Relaxed structures: SbZr on amorphous HfO2

The learned potential PET-MAD made the oxide and the electrode by melting and quenching. DFT then relaxed the atoms toward forces of 0.1 eV/Å.

A periodic stack of oxide and electrode (Hf42O84Sb23Zr23), relaxed in r2SCAN:
172
Lattice="10.5 0 0 0 10.5 0 0 0 26.1695" pbc="T T T"
Hf 1.891 0.309 0.014
O 8.865 2.873 0.181
Hf 3.927 5.517 0.161
Hf 5.426 10.444 0.359
O 6.937 9.01 0.908
O 1.145 2.037 1.035
Hf 6.903 6.856 1.062
O 0.183 7.547 1.248
O 8.941 0.531 1.636
O 3.333 4.118 1.643
O 0.59 4.578 1.586
O 5.527 5.511 1.59
O 3.147 6.697 1.755
O 4.476 9.325 1.767
O 1.813 9.789 1.811
O 5.965 0.949 2.103
Hf 10.269 9.427 2.063
O 8.514 6.325 2.287
Hf 1.85 3.155 2.621
Hf 10.447 6.082 2.704
Hf 3.092 8.454 2.906
O 6.479 7.528 3.018
Hf 6.756 9.516 2.973
Hf 4.202 5.289 3.135
Hf 9.006 1.779 3.329
O 8.778 8.748 3.267
O 2.842 1.553 3.437
O 10.473 0.186 3.674
Hf 4.833 1.545 3.661
O 0.141 2.998 3.709
O 5.185 3.578 3.742
O 1.119 7.507 3.679
O 7.753 0.474 4.144
O 2.465 4.551 4.092
O 7.893 3.252 4.152
O 4.121 7.063 4.172
O 5.148 10.086 4.226
Hf 8.008 6.984 4.387
O 9.492 5.509 4.457
O 2.405 9.447 4.701
Hf 1.406 0.795 5.066
O 6.544 5.864 5.325
O 7.223 8.777 5.292
O 9.797 1.618 5.511
Hf 6.249 3.714 5.549
Hf 9.053 9.948 5.458
O 5.54 1.738 5.585
Hf 9.498 3.67 5.576
O 9.644 7.923 5.6
Hf 1.187 8.054 5.711
O 2.297 2.291 5.988
Hf 4.598 6.768 6.125
Hf 5.939 10.146 6.135
Hf 2.407 4.255 6.161
O 4.485 4.638 6.257
O 2.573 6.575 6.286
O 0.503 9.952 6.269
O 0.507 4.497 6.471
O 4.834 8.621 6.67
O 7.824 3.277 6.768
O 7.811 0.264 6.888
Zr 7.851 1.67 8.413
Sb 1.458 8.387 9.064
Sb 5.399 0.18 9.192
Sb 2.103 3.634 9.278
Sb 9.51 4.062 9.321
Sb 5.46 6.785 9.441
Sb 5.153 3.207 9.495
Sb 9.446 10.204 9.901
Zr 2.771 6.237 10.244
Zr 7.168 8.693 10.619
Zr 0.423 1.893 10.848
Zr 7.234 4.717 10.861
Zr 3.794 9.031 11.064
Zr 5.268 1.396 11.948
Zr 0.118 4.902 11.869
Zr 0.615 8.851 11.888
Zr 2.994 3.685 12.156
Sb 8.409 2.503 12.303
Sb 8.532 6.849 12.505
Sb 2.411 0.676 12.662
Zr 5.457 6.383 12.696
Sb 2.569 6.979 13.021
Sb 5.89 9.359 13.037
Sb 5.317 3.455 13.964
Sb 9.384 9.698 14.14
Zr 0.015 1.875 14.22
Zr 7.821 4.754 14.424
Zr 7.138 1.103 14.544
Sb 1.306 4.415 14.529
Zr 3.903 8.795 15.069
Zr 7.175 7.785 15.168
Zr 3.097 1.941 15.279
Zr 3.971 5.603 15.386
Zr 1.16 9.56 15.964
Sb 8.695 2.822 16.527
Sb 6.117 10.007 16.701
Sb 9.657 7.465 16.926
Zr 5.852 2.817 16.959
Sb 6.514 5.633 17.008
Zr 8.883 10.289 17.033
Zr 0.495 4.937 17.307
Sb 2.415 7.258 17.379
Sb 0.763 1.504 17.463
Sb 3.208 3.76 17.55
Sb 3.442 10.422 17.684
Zr 5.113 7.757 18.354
O 6.054 2.014 18.941
O 8.578 10.378 19.25
O 0.181 4.922 19.514
Hf 6.682 0.325 19.878
O 5.986 8.95 19.875
Hf 4.383 2.646 19.958
O 7.746 6.588 20.116
Hf 1.282 3.285 20.16
O 4.994 6.658 20.163
O 2.631 1.736 20.403
O 3.113 4.238 20.418
Hf 10.212 10.386 20.429
O 1.62 9.733 20.732
O 10.409 1.861 20.777
Hf 9.416 5.947 20.812
O 4.946 0.79 21.074
O 5.579 3.907 21.098
O 10.007 8.253 21.089
Hf 6.526 7.583 21.317
O 7.401 1.364 21.494
O 8.816 4.151 21.492
Hf 4.21 5.456 21.58
Hf 3.154 0.243 21.705
Hf 1.443 8.008 21.891
O 2.432 6.29 22.001
Hf 7.164 3.273 22.091
O 1.159 3.501 22.198
O 7.226 9.351 22.173
O 9.85 0.092 22.394
O 3.244 8.876 22.545
O 0.049 6.148 22.601
O 8.12 6.917 22.642
O 5.18 6.954 22.79
Hf 10.198 2.159 22.886
Hf 9.1 8.72 23.136
O 3.635 4.313 23.214
O 2.831 1.288 23.315
Hf 6.793 0.463 23.444
Hf 1.607 5.018 23.526
O 5.72 2.289 23.561
O 0.685 8.585 23.577
O 8.283 2.082 23.737
O 7.261 4.511 23.673
O 10.075 3.929 24.052
Hf 8.93 5.74 24.175
Hf 4.176 8.067 24.264
Hf 3.861 2.671 24.391
O 5.352 9.77 24.477
O 8.271 10.023 24.451
O 0.297 1.529 24.824
O 2.73 6.549 24.825
O 9.283 7.622 24.871
O 2.214 3.749 25.182
Hf 7.041 3.436 25.335
O 0.389 5.717 25.276
O 2.58 9.054 25.402
Hf 0.819 7.733 25.502
O 6.859 1.253 25.687
O 5.091 3.88 25.653
O 5.21 7.049 25.732
Hf 8.999 0.849 25.798
O 7.786 5.392 25.913
O 3.764 1.15 25.992
Hf 0.302 3.576 25.997
O 10.494 9.813 26.15

A periodic stack of oxide and electrode (Hf42O84Sb23Zr23), relaxed in r2SCAN:
172
Lattice="10.5 0 0 0 10.5 0 0 0 25.3369" pbc="T T T"
O 0.88 0.749 0
O 6.809 8.593 0.205
O 4.612 0.955 0.318
Hf 5.452 2.906 0.253
O 9.468 7.584 0.311
Hf 7.637 10.436 0.325
O 4.009 8.698 0.693
O 7.215 1.863 0.799
Hf 2.684 7.106 0.825
O 1.218 5.385 0.999
O 9.387 10.063 1.282
O 2.443 0.336 1.84
O 9.661 3.035 1.766
O 7.017 6.659 1.81
Hf 0.282 1.073 1.876
O 4.161 2.905 1.89
O 6.299 3.996 1.925
Hf 5.55 8.16 1.883
O 4.233 6.383 1.964
O 6.433 10.087 2.105
O 1.667 8.157 2.183
Hf 10.115 8.199 2.199
Hf 4.37 0.841 2.383
O 9.637 6.17 2.628
Hf 7.746 2.773 2.708
Hf 0.285 4.497 2.673
Hf 4.616 4.623 3.006
O 4.235 9.444 3.306
O 0.401 10.178 3.334
O 8.768 1.058 3.351
O 0.86 2.371 3.5
O 2.49 4.741 3.507
O 8.604 8.461 3.464
O 6.163 1.553 3.707
Hf 7.733 6.447 3.73
O 8.26 4.376 3.877
O 6.27 8.09 3.95
Hf 2.209 9.339 3.92
Hf 7.429 10.082 3.942
O 3.281 1.355 4.076
O 5.867 5.528 4.313
O 0.618 7.731 4.295
O 3.167 7.638 4.72
O 0.354 4.694 4.805
Hf 2.368 3.03 4.909
O 4.494 3.466 4.872
Hf 10.232 1.001 4.999
Hf 1.804 6.187 5.091
Hf 4.889 8.461 5.424
Hf 4.887 1.35 5.485
O 8.764 6.623 5.496
O 9.044 2.474 5.563
O 8.858 10.008 5.643
O 6.256 10.167 5.618
O 1.035 9.891 5.741
Hf 8.988 4.377 5.895
O 3.687 10.078 5.878
Hf 10.011 8.202 5.958
O 1.166 1.976 6.12
Hf 5.167 4.963 6.303
O 2.884 4.925 6.358
O 5.142 6.909 6.536
O 7.081 4.408 6.621
O 0.965 6.859 6.729
Zr 2.322 0.578 7.116
Zr 7.457 10.461 7.518
Sb 5.184 1.743 8.247
Zr 1.969 5.607 8.344
Sb 9.199 1.873 8.699
Sb 9.657 5.479 8.746
Zr 7.212 3.946 8.777
Sb 9.076 8.461 8.82
Sb 2.02 8.685 8.895
Sb 1.909 2.655 9.512
Sb 4.853 5.125 9.475
Sb 5.858 8.967 9.515
Zr 3.498 0.334 10.22
Zr 10.443 0.122 10.594
Zr 7.016 1.043 10.649
Zr 7.354 6.583 10.762
Zr 3.65 7.328 10.812
Zr 9.968 3.8 11.004
Zr 0.165 7.376 11.122
Sb 1.966 5.135 12.155
Sb 8.315 9.231 12.165
Zr 1.688 2.013 12.34
Sb 4.716 1.716 12.436
Sb 2.095 9.458 12.357
Zr 6.868 3.755 12.554
Zr 5.37 9.229 12.565
Sb 9.115 1.81 12.819
Sb 9.062 5.702 13.018
Sb 5.514 6.307 13.002
Zr 3.002 7.306 14.034
Zr 3.95 3.996 14.056
Zr 10.424 10.154 14.161
Zr 6.716 1.039 14.503
Zr 7.901 7.778 14.72
Zr 3.292 10.478 14.896
Zr 0.75 5.381 14.959
Sb 1.148 2.401 15.204
Sb 5.402 8.743 15.705
Sb 6.761 3.773 15.755
Sb 1.476 8.411 16.139
Sb 4.284 2.258 16.317
Sb 8.582 10.341 16.378
Sb 3.33 5.572 16.463
Sb 8.982 5.926 16.78
Zr 0.837 0.368 17.24
Zr 6.175 5.93 17.853
O 1.751 1.855 18.635
O 9.041 2.442 18.648
O 7.142 9.564 18.928
Hf 3.692 1.355 18.954
O 5.769 1.911 19.028
Hf 7.606 0.994 19.18
O 5.064 7.31 19.223
O 0.406 10.371 19.268
Hf 8.671 4.415 19.389
O 5.305 4.575 19.387
O 3.923 10.032 19.463
O 7.447 6.127 19.584
O 2.324 5.561 19.766
Hf 0.165 1.985 19.874
O 0.082 4.102 19.875
Hf 5.592 9.134 19.958
O 9.868 7.213 20.176
Hf 4.091 5.92 20.325
O 7.637 3.243 20.664
Hf 0.133 9.04 20.706
O 9.055 0.806 20.757
O 3.728 2.109 20.839
Hf 5.612 3.038 20.771
Hf 0.735 5.81 20.9
O 6.425 0.515 20.953
O 1.752 7.828 21.038
Hf 8.011 6.986 21.346
O 9.107 5.238 21.605
O 1.054 2.045 21.66
O 6.303 8.285 21.667
O 4.227 4.306 21.759
O 8.977 8.812 21.858
O 6.567 5.461 22.199
O 4.077 6.867 22.182
Hf 7.714 0.908 22.423
O 1.632 4.754 22.385
Hf 2.728 2.942 22.554
O 0.759 9.705 22.635
O 6.458 2.561 22.763
Hf 7.964 4.065 22.925
O 9.091 2.37 23.046
Hf 2.413 7.877 22.953
O 0.423 6.899 23.088
O 2.602 1.179 23.547
Hf 0.337 1.28 23.468
Hf 4.885 5.325 23.455
O 7.994 7.438 23.535
O 3.867 9.242 23.465
Hf 5.768 8.583 23.595
Hf 9.831 8.508 23.794
O 6.596 10.413 23.814
O 9.09 0.003 24.006
O 1.02 3.152 24.143
O 4.063 3.612 24.246
Hf 0.734 5.079 24.299
O 2.778 6.224 24.315
O 9.158 5.036 24.423
O 6.615 4.495 24.622
O 5.599 6.809 24.596
O 1.657 8.578 24.834
Hf 2.844 10.391 25.076
Hf 7.674 6.385 25.227

A periodic stack of oxide and electrode (Hf42O84Sb23Zr23), relaxed in r2SCAN:
172
Lattice="10.5 0 0 0 10.5 0 0 0 25.5465" pbc="T T T"
Hf 2.719 7.272 0.026
Hf 4.849 4.358 0.13
O 0.576 1.274 0.154
O 6.011 1.09 0.251
Hf 1.086 4.443 0.318
Hf 2.046 10.425 0.678
Hf 5.624 9.701 0.901
O 6.711 5.364 1.037
O 7.921 2.563 1.129
O 10.082 3.704 1.324
O 9.111 6.493 1.349
O 6.777 8.018 1.349
Hf 9.54 1.153 1.407
O 1.429 6.219 1.413
O 3.72 0.623 1.467
O 4.116 6.153 1.611
O 4.861 3.178 1.72
O 2.346 3.869 1.866
O 2.095 8.737 1.89
O 9.755 9.603 2.03
Hf 8.413 4.558 2.123
Hf 6.265 1.853 2.236
Hf 0.12 7.728 2.222
O 7.05 10.489 2.341
O 1.275 1.041 2.45
O 4.729 8.809 2.579
Hf 5.744 6.969 2.654
Hf 3.194 2.203 2.763
Hf 2.686 5.503 3.192
O 9.218 1.278 3.455
O 7.279 3.135 3.463
O 6.795 5.528 3.642
O 4.846 1.352 3.768
O 9.424 5.091 3.769
O 1.56 7.257 3.784
Hf 3.192 8.667 3.848
Hf 8.325 9.654 3.785
O 9.576 7.853 3.929
O 7.099 8.065 4.033
O 4.054 4.072 4.092
O 4.185 6.805 4.214
Hf 0.594 0.949 4.417
O 2.173 2.213 4.509
O 1.567 4.762 4.715
O 1.825 9.835 4.657
Hf 8.195 6.503 4.887
O 7.243 0.435 5.105
Hf 8.09 2.299 5.082
O 9.881 9.93 5.184
Hf 5.914 4.548 5.299
O 10.058 2.486 5.531
O 4.607 9.228 5.492
Hf 5.197 0.755 5.71
Hf 0.633 8.236 5.682
O 8.11 4.399 5.763
Hf 10.36 4.515 5.769
O 6.225 2.664 5.924
Hf 2.964 3.566 5.91
O 9.963 6.514 5.998
O 6.417 6.447 6.06
O 2.541 7.659 6.148
Hf 4.478 7.289 6.337
O 3.774 1.873 6.49
O 4.274 5.112 6.463
O 1.363 3.82 7.112
Sb 0.811 0.074 8.015
Sb 8.517 9.579 8.256
Sb 0.322 7.54 8.724
Sb 5.808 0.824 8.791
Zr 1.097 2.872 8.964
Sb 9.421 4.9 9.025
Sb 5.174 8.528 9.586
Zr 7.901 7.193 9.74
Sb 2.613 0.817 10.462
Sb 2.591 4.723 10.535
Sb 9.422 1.91 10.633
Sb 5.801 5.337 10.841
Zr 0.141 9.731 10.883
Zr 7.388 10.227 10.934
Zr 4.692 2.686 10.992
Zr 0.407 6.401 11.384
Zr 8.355 4.32 11.837
Zr 1.137 2.799 12.337
Sb 8.65 8.009 12.378
Zr 4.719 10.482 12.408
Sb 2.595 8.21 12.551
Zr 5.634 7.555 12.665
Sb 6.997 1.788 12.971
Zr 2.888 5.512 13.644
Sb 3.671 2.611 13.824
Zr 5.923 4.426 13.814
Sb 10.495 0.583 13.919
Sb 10.401 4.986 13.888
Zr 0.374 8.009 14.517
Zr 7.972 9.9 14.51
Zr 2.642 10.402 14.649
Zr 7.99 6.379 14.752
Zr 8.825 2.827 15.021
Sb 5.275 9.323 15.081
Sb 5.01 6.45 15.549
Zr 1.292 2.954 15.595
Zr 5.74 1.583 15.691
Sb 1.798 5.928 16.406
Sb 6.915 4.158 16.725
Sb 9.029 8.132 16.816
Zr 0.278 0.002 16.906
Zr 3.972 4.082 16.97
Zr 3.364 8.262 17
Zr 9.586 5.152 17.086
Sb 8.059 0.878 17.186
Sb 3.207 1.206 17.226
O 4.123 4.556 18.994
O 3.859 8.379 19.044
O 0.599 10.401 18.96
O 9.382 4.954 19.244
O 0.775 7.038 19.24
O 6.484 6.664 19.421
O 1.273 3.3 19.55
O 6.463 2.976 19.694
Hf 7.471 4.878 19.924
Hf 4.393 6.478 19.897
Hf 0.88 5.183 19.99
Hf 0.344 8.682 20.134
Hf 0.871 1.533 20.253
O 6.187 10.222 20.317
O 3.559 1.37 20.381
O 8.912 8.919 20.356
Hf 4.557 3.168 20.497
Hf 7.078 8.355 20.536
Hf 4.117 9.921 20.516
O 9.436 1.575 20.696
O 2.699 5.923 20.928
Hf 7.426 1.681 21.039
O 2.027 9.587 21.014
O 5.545 5.066 21.216
O 4.958 7.912 21.305
O 8.12 6.208 21.572
O 7.801 3.622 21.675
O 0.446 5.066 21.928
O 1.571 1.71 22.093
O 5.438 2.115 22.058
O 3.344 3.678 22.139
O 0.377 7.921 22.119
O 7.106 8.639 22.47
O 4.095 10.032 22.603
O 7.563 0.871 22.91
Hf 6.865 5 22.861
Hf 2.313 5.246 22.922
Hf 9.789 6.428 23.018
Hf 3.619 1.833 23.089
Hf 1.795 9.244 23.067
O 10.385 10.295 23.186
O 3.008 7.453 23.392
Hf 5.172 8.348 23.384
Hf 0.377 1.765 23.74
Hf 8.473 9.69 23.684
O 9.22 2.715 24.087
O 1.472 3.482 24.131
O 8.398 5.464 24.142
O 5.902 6.494 24.054
O 2.367 0.469 24.196
O 6.358 3.755 24.379
O 0.819 5.983 24.359
O 9.092 7.891 24.35
Hf 7.437 2.042 24.614
O 4.043 2.781 24.701
O 6.61 9.088 24.719
O 3.222 5.335 24.876
O 1.374 8.727 25.072
O 8.585 0.347 25.338
O 4.166 8.702 25.338
Hf 7.616 6.93 25.425

A periodic stack of oxide and electrode (Hf42O84Sb23Zr23), relaxed in r2SCAN:
172
Lattice="10.5 0 0 0 10.5 0 0 0 26.0257" pbc="T T T"
Hf 6.017 4.253 0.012
O 4.697 0.3 0.141
Hf 3.233 1.903 0.233
O 9.245 8.474 0.269
Hf 3.362 7.078 0.448
O 1.278 1.442 0.504
Hf 7.551 7.145 0.756
O 9.044 2.977 0.885
O 9.312 6.015 1.143
O 7.273 10.174 1.128
O 1.577 6.454 1.296
O 5.839 2.795 1.39
O 3.162 3.368 1.647
O 5.711 7.752 1.629
O 3.305 8.782 1.582
Hf 7.63 1.704 1.693
O 6.825 5.37 1.675
O 0.813 9.584 1.696
Hf 5.194 9.814 1.814
O 3.984 5.74 1.874
Hf 9.366 9.384 2.192
O 3.48 0.895 2.27
Hf 9.221 4.418 2.355
O 0.554 3.762 2.745
Hf 2.134 5.09 2.727
O 8.108 7.831 2.692
O 8.973 0.705 2.867
O 6.032 0.955 2.984
Hf 4.505 2.68 3.119
Hf 5.483 6.102 3.124
Hf 2.302 9.95 3.117
O 7.899 3.089 3.161
O 4.552 9.508 3.822
O 1.119 0.823 4.042
O 5.738 4.261 4.047
O 9.93 9.012 4.128
O 2.894 3.814 4.233
O 8.711 5.301 4.265
O 1.048 5.744 4.312
O 3.675 6.416 4.317
O 6.072 7.33 4.641
Hf 8.049 7.899 4.716
Hf 1.179 2.677 4.751
O 7.495 9.763 4.85
Hf 9.113 0.673 4.945
O 4.344 1.764 4.855
O 2.282 8.824 4.919
Hf 5.764 0.451 4.982
O 9.698 2.689 5.065
Hf 7.511 3.684 5.083
Hf 4.239 8.177 5.407
O 7.319 1.718 5.493
Hf 2.673 5.438 5.894
Hf 10.159 5.418 5.89
O 9.432 7.311 6.022
Hf 0.541 8.614 6.11
O 1.17 4.085 6.306
O 9.848 10.195 6.418
O 4.867 9.879 6.486
O 1.233 6.657 6.631
O 8.399 4.554 6.761
O 3.807 6.886 6.924
Sb 1.808 0.976 7.194
Sb 4.737 3.648 7.807
Sb 7.043 7.657 8.01
Zr 4.381 0.569 8.193
Zr 7.6 4.623 8.688
Zr 4.614 6.455 8.753
Sb 0.019 8.645 9.109
Sb 7.308 1.844 9.47
Sb 1.845 1.803 9.85
Sb 3.467 8.868 9.866
Sb 10.218 5.348 9.984
Zr 6.256 9.775 10.102
Zr 8.136 7.438 10.577
Zr 4.69 3.056 10.809
Zr 9.96 0.037 11.14
Sb 3.33 5.626 11.297
Zr 1.234 7.606 11.528
Sb 6.498 5.273 11.754
Zr 1.24 3.63 11.965
Zr 2.761 0.119 12.054
Sb 5.573 0.77 12.503
Zr 4.962 8.105 12.452
Zr 9.309 5.13 12.838
Sb 9.291 8.277 12.995
Sb 9.38 2.13 13.2
Sb 3.509 2.841 13.738
Zr 6.654 3.221 13.958
Sb 2.529 8.44 14.083
Zr 7.509 10.201 14.238
Zr 3.672 5.714 14.251
Zr 7.269 6.532 14.412
Zr 0.543 10.498 14.406
Zr 0.287 6.739 14.964
Zr 1.051 3.424 15.139
Zr 3.876 0.369 15.211
Sb 5.568 8.461 15.512
Sb 8.933 4.491 15.769
Sb 5.634 5 16.346
Zr 8.95 1.536 16.399
Sb 9.169 9.009 16.35
Sb 6.093 1.935 16.545
Sb 2.067 5.689 16.942
Sb 1.546 1.21 17.087
Zr 1.337 8.598 17.209
Zr 3.552 3.378 17.504
Sb 4.018 9.415 17.77
O 8.946 1.24 18.441
O 0.439 8.572 19.218
Hf 10.293 0.042 19.493
O 3.488 3.681 19.575
O 7.825 3.915 19.748
Hf 7.712 2.008 19.913
O 0.811 5.151 20.041
O 5.733 1.822 20.09
O 6.08 8.96 20.267
O 5.526 5.743 20.386
Hf 0.018 6.94 20.425
O 8.51 7.222 20.397
O 3.242 0.251 20.645
O 8.618 10.27 20.583
O 9.881 2.163 20.684
Hf 3.987 2.129 20.846
O 3.105 7.299 20.761
Hf 3.716 5.371 20.897
Hf 7.394 5.434 20.921
Hf 4.213 8.985 20.854
O 0.575 10.497 21.389
Hf 0.454 3.814 21.469
Hf 7.5 8.699 21.541
O 1.987 2.38 21.808
O 9.44 5.154 21.895
O 7.556 1.724 22.03
O 0.652 7.57 22.11
O 4.415 3.667 22.239
Hf 9.447 0.951 22.364
O 2.022 4.991 22.402
O 7.162 6.882 22.525
Hf 2.112 0.541 22.606
O 6.983 4.313 22.59
O 3.074 9.193 22.692
O 4.405 1.131 22.799
O 5.617 8.87 22.75
O 4.119 6.244 22.874
Hf 2.269 7.365 23.17
O 8.54 9.735 23.153
Hf 6.144 2.506 23.28
O 9.784 2.91 23.326
Hf 8.657 4.903 23.806
O 0.432 0.734 23.856
Hf 5.734 6.998 23.943
Hf 3.271 4.436 23.987
O 9.395 6.705 24.203
Hf 4.647 10.076 24.206
O 6.494 0.649 24.36
O 2.698 0.285 24.707
O 7.282 3.267 24.838
O 2.162 6.048 24.833
O 4.11 8.133 24.847
O 4.632 3.041 24.925
O 2.027 3.126 24.88
O 1.265 8.309 24.901
O 7.131 5.824 25.128
Hf 7.919 9.922 25.061
O 10.25 4.576 25.196
O 6.717 8.336 25.223
Hf 0.005 2.597 25.302
O 4.622 5.596 25.309
Hf 0.153 6.57 25.659
Hf 0.848 10.137 25.655
O 9.428 0.598 25.795

A periodic stack of oxide and electrode (Hf42O84Sb23Zr23), relaxed in r2SCAN:
172
Lattice="10.5 0 0 0 10.5 0 0 0 26.4248" pbc="T T T"
Hf 6.07 3.659 0.032
Hf 2.29 4.526 0.021
Hf 1.192 1.046 0.252
O 7.918 4.904 0.578
Hf 10.494 8.213 0.598
Hf 7.881 0.801 0.667
O 9.73 1.768 0.808
O 6.003 1.793 1.064
O 1.371 9.703 1.151
O 0.056 4.382 1.323
O 9.145 9.578 1.273
O 1.584 7.274 1.55
O 6.98 7.016 1.723
O 4.1 9.164 1.779
O 6.798 9.872 1.832
O 2.503 4.957 1.905
O 5.739 4.369 1.984
O 1.418 1.925 2.123
O 9.663 7.058 2.086
O 7.945 2.912 2.448
Hf 9.996 2.871 2.657
Hf 7.543 5.158 2.659
Hf 8.158 8.389 2.717
Hf 0.867 5.733 2.766
Hf 2.36 8.735 2.79
O 4.178 1.101 2.955
Hf 5.731 2.601 2.987
Hf 5.386 9.987 3.246
O 9.442 4.75 3.578
Hf 2.479 1.911 3.776
O 1.641 10.326 3.83
O 1.205 3.654 3.995
O 1.43 7.326 4.115
O 6.531 1.118 4.154
O 9.556 1.572 4.155
O 7.846 6.567 4.171
O 4.146 3.139 4.303
O 4.011 8.829 4.262
O 6.755 8.863 4.291
O 9.413 9.123 4.275
O 6.808 3.932 4.54
Hf 0.088 0.116 5.104
O 4.988 5.982 5.163
Hf 7.833 2.083 5.416
Hf 8.824 5.451 5.534
O 1.459 1.647 5.581
Hf 4.939 4.145 5.824
O 0.348 5.509 5.778
Hf 4.673 7.757 5.826
Hf 8.043 8.895 5.877
O 9.269 3.446 6.048
Hf 0.922 3.557 6.07
O 8.574 0.321 6.19
Hf 0.98 7.434 6.155
O 9.169 7.304 6.391
O 2.872 4.086 6.504
O 2.876 7.598 6.486
O 6.293 2.638 6.723
O 0.55 9.407 6.727
O 6.261 8.689 6.835
Sb 5.264 6.07 8.525
Zr 3.01 4.341 8.576
Zr 6.128 3.161 8.681
Sb 3.808 10.325 8.849
Zr 6.196 8.712 8.946
Zr 0.772 9.801 8.865
Sb 0.753 2.519 9.036
Sb 8.356 4.994 9.099
Sb 1.189 6.724 9.107
Sb 8.432 10.47 9.593
Zr 9.142 7.655 10.539
Zr 3.534 7.84 10.452
Zr 5.712 0.65 11.034
Zr 9.035 2.629 11.017
Sb 4.28 3.268 10.967
Zr 2.239 0.914 11.177
Zr 6.33 5.619 11.16
Zr 1.434 4.604 11.292
Sb 6.385 8.475 11.944
Sb 1.056 8.858 11.863
Sb 9.147 5.285 12.213
Zr 9.107 10.303 12.463
Sb 3.415 6.222 12.869
Sb 7.198 2.009 13.24
Sb 0.793 2.438 13.265
Zr 3.743 9.153 13.308
Zr 3.79 1.679 13.371
Sb 5.959 5.007 13.994
Zr 7.79 7.275 14.164
Zr 6.472 10.068 14.692
Zr 1.343 10.42 14.672
Zr 1.877 4.729 15.055
Sb 9.414 5.07 15.176
Sb 1.686 7.581 15.235
Sb 9.223 9.508 15.247
Zr 9.29 2.147 15.505
Zr 5.316 2.691 15.553
Zr 4.46 6.983 15.639
Sb 3.991 0.03 15.977
Zr 7.087 5.058 16.969
Sb 6.775 7.931 16.965
Sb 3.995 4.679 17.269
Sb 7.213 2.046 17.426
Sb 0.177 0.664 17.522
Zr 2.682 2.082 17.456
Sb 0.356 3.721 17.542
O 7.235 5.168 18.97
O 2.913 1.752 19.432
O 0.372 6.107 19.839
Hf 6.953 6.985 20.006
O 4.997 7.062 20.19
O 2.095 8.569 20.331
Hf 1.813 0.151 20.375
O 7.55 1.29 20.448
Hf 7.377 3.475 20.384
O 8.704 7.979 20.354
O 5.328 2.748 20.473
O 9.309 3.59 20.456
O 10.371 9.929 20.499
O 6.489 9.308 20.642
O 3.93 10.242 20.572
Hf 0.537 4.38 20.662
Hf 0.203 7.855 20.669
Hf 5.705 0.703 21.095
O 2.67 4.61 21.097
Hf 3.424 2.785 21.155
Hf 4.023 8.332 21.226
O 1.3 2.173 21.309
Hf 8.423 9.986 21.278
O 7.11 5.537 21.438
O 7.418 3.243 22.443
O 1.797 10.429 22.425
O 4.319 1.531 22.503
O 9.382 0.89 22.613
O 0.52 5.194 22.582
O 0.288 7.834 22.659
O 6.832 0.408 22.759
O 2.879 7.364 22.809
O 8.352 8.832 22.924
O 4.643 5.435 23.011
O 5.027 8.686 22.982
Hf 2.521 5.193 23.087
Hf 0.618 1.579 23.21
Hf 6.613 4.977 23.31
O 2.635 3.16 23.452
Hf 7.913 1.861 23.838
Hf 1.672 8.926 23.803
O 6.672 7.03 23.95
Hf 6.783 9.236 24.01
Hf 9.927 6.566 24.127
O 9.768 2.747 24.19
Hf 4.54 7.091 24.345
O 5.891 3.063 24.375
Hf 4.169 2.019 24.506
O 8.397 5.177 24.463
O 0.836 0.203 24.769
O 5.303 0.34 24.897
O 2.975 5.818 25.015
O 0.707 7.871 25.149
O 3.25 8.671 25.091
O 7.885 0.114 25.241
O 0.389 5.32 25.34
O 5.673 5.473 25.534
O 8.884 7.561 25.676
O 7.815 2.628 25.828
O 5.764 8.315 25.79
O 1.199 2.918 25.884
Hf 9.608 3.823 25.937
O 3.126 0.915 26.041
O 3.99 3.42 26.135
Hf 7.178 6.682 26.139
Hf 4.321 9.791 26.281
